Relaxed surfaces of WNiPd (Pmmn)

Miller indices refer to the conventional cell with roughly a = 2.7 Å, b = 3.8 Å, c = 8.0 Å. A slab's termination, or an adsorbate's site, needn't be the most stable one. Unless it was free, the lattice is the bulk crystal's, which may come from another functional.

A (001) slab (4 Ni, 4 Pd and 4 W atoms), relaxed in r2SCAN:
12
Lattice="2.7004 0 0 0 3.7772 0 0 0 29.1752" pbc="T T F"
Pd 2.025 2.833 7.398
W 0.675 0.944 8.77
Ni 2.025 2.833 10.016
Ni 0.675 0.944 11.198
W 2.025 2.833 12.45
Pd 0.675 0.944 13.838
Pd 2.025 2.833 15.337
W 0.675 0.944 16.725
Ni 2.025 2.833 17.977
Ni 0.675 0.944 19.159
W 2.025 2.833 20.405
Pd 0.675 0.944 21.777

A (110) slab (10 Ni, 10 Pd and 10 W atoms), relaxed in r2SCAN:
30
Lattice="4.6432 0 0 0 7.9669 0 0 0 23.5269" pbc="T T F"
Pd 1.176 3.209 7.262
Pd 3.497 4.758 7.262
Ni 1.084 0.57 7.527
W 3.463 1.846 7.491
W 1.142 6.121 7.491
Ni 3.405 7.397 7.527
W 1.898 1.863 9.522
Pd 4.23 3.262 9.534
Pd 1.908 4.705 9.534
W 4.219 6.104 9.522
Ni 4.203 0.625 9.634
Ni 1.881 7.342 9.634
Ni 2.629 0.599 11.763
W 0.307 1.866 11.763
Pd 2.629 3.243 11.763
Pd 0.307 4.723 11.763
W 2.629 6.101 11.763
Ni 0.307 7.368 11.763
Ni 1.055 0.625 13.893
Ni 3.377 7.342 13.893
W 3.36 1.863 14.005
Pd 1.028 3.262 13.993
Pd 3.35 4.705 13.993
W 1.038 6.104 14.005
Ni 4.174 0.57 16
W 1.795 1.846 16.036
W 4.116 6.121 16.036
Ni 1.852 7.397 16
Pd 4.082 3.209 16.265
Pd 1.761 4.758 16.265
